Relaxed surfaces of Nb3Si (I-4)

Miller indices refer to the conventional cell with roughly a = 10.4 Å, c = 5.2 Å. A slab's termination, or an adsorbate's site, needn't be the most stable one. Unless it was free, the lattice is the bulk crystal's, which may come from another functional.

A (110) slab with O added as an adsorbate (Nb48OSi16), relaxed in r2SCAN with the first 32 atoms held:
65
Lattice="2.5734 7.2777 0 -10.2936 0 0 0 0 28.0123" pbc="T T F"
Nb -5.083 3.425 6.403
Nb 0.064 3.425 6.403
Si -6.483 5.573 6.635
Si -1.336 5.573 6.635
Nb -3.897 6.036 6.592
Nb 1.25 6.036 6.592
Nb -8.887 0.909 6.819
Nb -3.74 0.909 6.819
Si -6.334 1.306 7.091
Si -1.188 1.306 7.091
Nb -7.773 3.53 7.765
Nb -2.626 3.53 7.765
Nb -7.745 6.576 8.891
Nb -2.598 6.576 8.891
Nb -5.114 4.955 8.984
Nb 0.033 4.955 8.984
Nb -5.093 2.296 9.241
Nb 0.054 2.296 9.241
Nb -7.733 0.709 9.285
Nb -2.586 0.709 9.285
Nb -7.799 3.766 10.463
Nb -2.652 3.766 10.463
Si -6.358 5.977 11.016
Si -1.212 5.977 11.016
Si -6.56 1.733 11.46
Si -1.413 1.733 11.46
Nb -3.813 6.37 11.587
Nb 1.334 6.37 11.587
Nb -9.108 1.162 11.847
Nb -3.961 1.162 11.847
Nb -5.156 3.837 12.08
Nb -0.009 3.837 12.08
Nb -7.727 3.444 13.432
Nb -2.585 3.447 13.43
Nb -6.532 6.126 13.669
Nb -1.378 6.111 13.662
Nb -6.396 0.913 13.93
Nb -1.243 0.906 13.925
Si 1.168 5.543 14.058
Si -3.983 5.555 14.056
Si -8.938 1.312 14.495
Si -3.788 1.3 14.488
Nb -5.226 3.514 15.048
Nb -0.084 3.516 15.063
Nb -5.201 6.562 16.207
Nb -0.014 6.586 16.215
Nb -7.641 4.998 16.284
Nb -2.544 4.988 16.278
Nb -7.706 2.326 16.54
Nb -2.543 2.328 16.52
Nb -5.192 0.673 16.597
Nb -0.023 0.715 16.62
Nb -5.232 3.74 17.701
Nb -0.08 3.752 17.759
Si 1.364 5.978 18.348
Si -3.832 5.997 18.378
Nb -1.199 6.379 18.684
Si -3.931 1.724 18.843
Nb -1.343 1.219 18.906
Nb -6.515 1.256 18.909
Si -9.08 1.74 18.903
Nb -6.373 6.406 19.012
Nb -2.537 3.891 19.07
Nb -7.612 3.876 19.211
O -6.719 5.151 20.405

A (110) slab with O added as an adsorbate (Nb48OSi16), relaxed in r2SCAN with the first 32 atoms held:
65
Lattice="2.5734 7.2777 0 -10.2936 0 0 0 0 28.0123" pbc="T T F"
Nb -5.083 3.425 6.403
Nb 0.064 3.425 6.403
Si -6.483 5.573 6.635
Si -1.336 5.573 6.635
Nb -3.897 6.036 6.592
Nb 1.25 6.036 6.592
Nb -8.887 0.909 6.819
Nb -3.74 0.909 6.819
Si -6.334 1.306 7.091
Si -1.188 1.306 7.091
Nb -7.773 3.53 7.765
Nb -2.626 3.53 7.765
Nb -7.745 6.576 8.891
Nb -2.598 6.576 8.891
Nb -5.114 4.955 8.984
Nb 0.033 4.955 8.984
Nb -5.093 2.296 9.241
Nb 0.054 2.296 9.241
Nb -7.733 0.709 9.285
Nb -2.586 0.709 9.285
Nb -7.799 3.766 10.463
Nb -2.652 3.766 10.463
Si -6.358 5.977 11.016
Si -1.212 5.977 11.016
Si -6.56 1.733 11.46
Si -1.413 1.733 11.46
Nb -3.813 6.37 11.587
Nb 1.334 6.37 11.587
Nb -9.108 1.162 11.847
Nb -3.961 1.162 11.847
Nb -5.156 3.837 12.08
Nb -0.009 3.837 12.08
Nb -7.723 3.445 13.443
Nb -2.59 3.447 13.43
Nb -6.538 6.126 13.662
Nb -1.382 6.12 13.66
Nb -6.394 0.902 13.932
Nb -1.253 0.912 13.928
Si -3.996 5.544 14.042
Si 1.165 5.548 14.057
Si -8.939 1.311 14.493
Si -3.799 1.319 14.492
Nb -5.235 3.539 15.099
Nb -0.085 3.528 15.058
Nb -2.543 5.029 16.248
Nb -5.164 6.584 16.196
Nb -0.013 6.613 16.209
Nb -7.655 5.009 16.295
Nb -7.717 2.328 16.539
Nb -2.577 2.362 16.527
Nb -0.045 0.747 16.609
Nb -5.17 0.78 16.638
Nb -0.119 3.798 17.74
Nb -5.162 3.859 17.85
Si -3.719 6.096 18.348
Si 1.372 6.017 18.403
Nb -1.167 6.458 18.686
Nb -6.342 6.511 18.774
Nb -6.564 1.302 18.905
Nb -1.366 1.261 18.915
Si -9.141 1.786 18.94
Si -3.953 1.785 18.915
Nb -7.701 3.902 19.141
Nb -2.508 3.94 19.092
O -6.088 4.799 19.734
